Relaxed structures: Fm-3m Ca(111) on R-3m KLaTe2(10-14)

10 cells of Ca(111) on 3 of KLaTe2(10-14), with [2-31] along [3-2-1-1]; the film is strained by +4.0% and −1.4% in the plane and −0.3% along its normal. The learned potential PET-MAD placed the film on the substrate, for up to three pairs of terminations. DFT then relaxed up to 6 Å on each side of the interface, with the rest of the substrate held and the rest of the film rigid, and the same atoms of each slab alone.

The interface (Ca40K18La18Te36), relaxed in r2SCAN+rVV10:
112
Lattice="4.6917 9.7339 0 -9.3835 9.7339 0 0 0 43.2" pbc="T T F"
Te 0.005 1.091 6.907
Te -4.687 10.825 6.907
Te 0.005 10.825 6.907
K -7.033 8.154 7.055
K -2.341 8.154 7.055
K 2.351 8.154 7.055
Te -4.692 5.429 7.213
Te 0 5.429 7.213
Te -4.692 15.163 7.213
La -2.343 3.167 7.288
La -7.035 12.901 7.288
La -2.343 12.901 7.288
K 0 0.673 10.43
Te -2.347 3.317 10.409
La -4.691 5.57 10.437
La 0.001 5.57 10.437
K -4.692 10.407 10.43
K 0 10.407 10.43
Te -7.039 13.051 10.409
Te -2.347 13.051 10.409
La -4.691 15.304 10.437
Te -7.042 7.782 10.575
Te -2.35 7.782 10.575
Te 2.341 7.782 10.575
Te -4.692 5.584 13.685
Te 0 5.584 13.685
Te -4.692 15.318 13.685
K -2.346 2.95 13.819
La -7.038 7.817 13.819
La -2.346 7.816 13.819
La 2.346 7.816 13.819
K -7.038 12.683 13.819
K -2.346 12.683 13.819
Te 0 0.315 13.954
Te -4.692 10.049 13.954
Te 0 10.049 13.954
Te -7.038 7.846 17.06
Te -2.346 7.846 17.06
Te 2.346 7.846 17.06
La 0 0.344 17.195
K -4.692 5.211 17.195
K 0 5.211 17.195
La -4.692 10.078 17.195
La 0 10.078 17.195
K -4.692 14.945 17.195
Te -2.346 2.576 17.329
Te -7.038 12.31 17.329
Te -2.346 12.31 17.329
Te -0.026 0.353 20.415
Te -4.698 10.088 20.416
Te 0.004 10.094 20.43
K -2.349 7.478 20.55
K 2.349 7.452 20.54
La -2.353 2.615 20.579
Te -0.001 4.852 20.624
K -7.062 7.469 20.553
La -7.052 12.322 20.598
La -2.345 12.327 20.59
Te -4.705 14.563 20.625
Te -0.005 14.579 20.61
La -0.049 4.877 23.743
La -4.747 4.994 23.725
K -4.693 9.744 23.68
K 0.069 9.681 23.698
K 4.587 9.709 23.671
La -4.652 14.512 23.75
Te -2.445 2.676 24.031
Te -7.115 12.305 24.018
Te -2.259 12.306 24.063
Te -2.344 7.198 24.305
Te -2.446 16.921 24.268
Te 2.406 6.962 24.446
Ca 0.037 12.253 26.753
Ca -4.63 17.067 26.834
Ca -0.959 1.794 26.861
Ca 2.075 4.456 26.873
Ca -6.642 10.43 26.877
Ca -1.989 5.415 26.983
Ca -2.693 9.19 26.973
Ca -3.557 13.051 27.044
Ca -5.698 6.513 27.065
Ca 1.053 8.183 27.076
Ca -8.749 9.527 29.931
Ca -0.236 3.724 30.002
Ca -4.073 4.629 30
Ca -4.976 8.602 30.03
Ca 1.609 10.535 29.985
Ca 2.56 6.594 30.128
Ca -1.228 7.548 30.113
Ca -2.106 11.432 30.09
Ca -5.902 12.442 30.079
Ca -3.132 15.371 30.078
Ca -2.469 2.904 33.193
Ca 0.346 5.824 33.193
Ca -3.407 6.797 33.193
Ca -7.161 7.771 33.193
Ca 3.161 8.744 33.193
Ca -0.592 9.717 33.193
Ca -4.346 10.691 33.193
Ca -8.099 11.664 33.193
Ca -1.531 13.611 33.193
Ca -5.284 14.584 33.193
Ca -0.903 1.149 36.283
Ca 1.912 4.069 36.283
Ca -1.841 5.043 36.283
Ca -5.595 6.016 36.283
Ca 0.974 7.963 36.283
Ca -2.779 8.936 36.283
Ca -6.533 9.91 36.283
Ca 0.036 11.857 36.283
Ca -3.718 12.83 36.283
Ca -4.656 16.724 36.283

The strained slab of Fm-3m Ca(111) alone (Ca40), relaxed in r2SCAN+rVV10:
40
Lattice="4.6917 9.7339 0 -9.3835 9.7339 0 0 0 22.4" pbc="T T F"
Ca -0.941 1.58 6.526
Ca 1.869 4.501 6.519
Ca -1.889 5.471 6.527
Ca -5.638 6.444 6.514
Ca 0.927 8.392 6.52
Ca -2.822 9.368 6.52
Ca -6.576 10.337 6.519
Ca -0.003 12.284 6.513
Ca -3.765 13.262 6.519
Ca -4.702 17.153 6.52
Ca -0.285 3.702 9.623
Ca -4.04 4.669 9.623
Ca 2.526 6.62 9.623
Ca -1.23 7.599 9.626
Ca -4.975 8.565 9.62
Ca -8.726 9.531 9.621
Ca 1.587 10.518 9.626
Ca -2.163 11.491 9.617
Ca -5.92 12.463 9.619
Ca -3.099 15.38 9.62
Ca -2.454 2.926 12.797
Ca 0.361 5.846 12.797
Ca -3.392 6.819 12.797
Ca -7.146 7.793 12.797
Ca 3.176 8.766 12.797
Ca -0.577 9.739 12.797
Ca -4.331 10.713 12.797
Ca -8.084 11.686 12.797
Ca -1.516 13.633 12.797
Ca -5.269 14.606 12.797
Ca -0.888 1.171 15.887
Ca 1.927 4.091 15.887
Ca -1.826 5.065 15.887
Ca -5.58 6.038 15.887
Ca 0.989 7.985 15.887
Ca -2.765 8.958 15.887
Ca -6.518 9.932 15.887
Ca 0.051 11.879 15.887
Ca -3.703 12.852 15.887
Ca -4.641 16.745 15.887
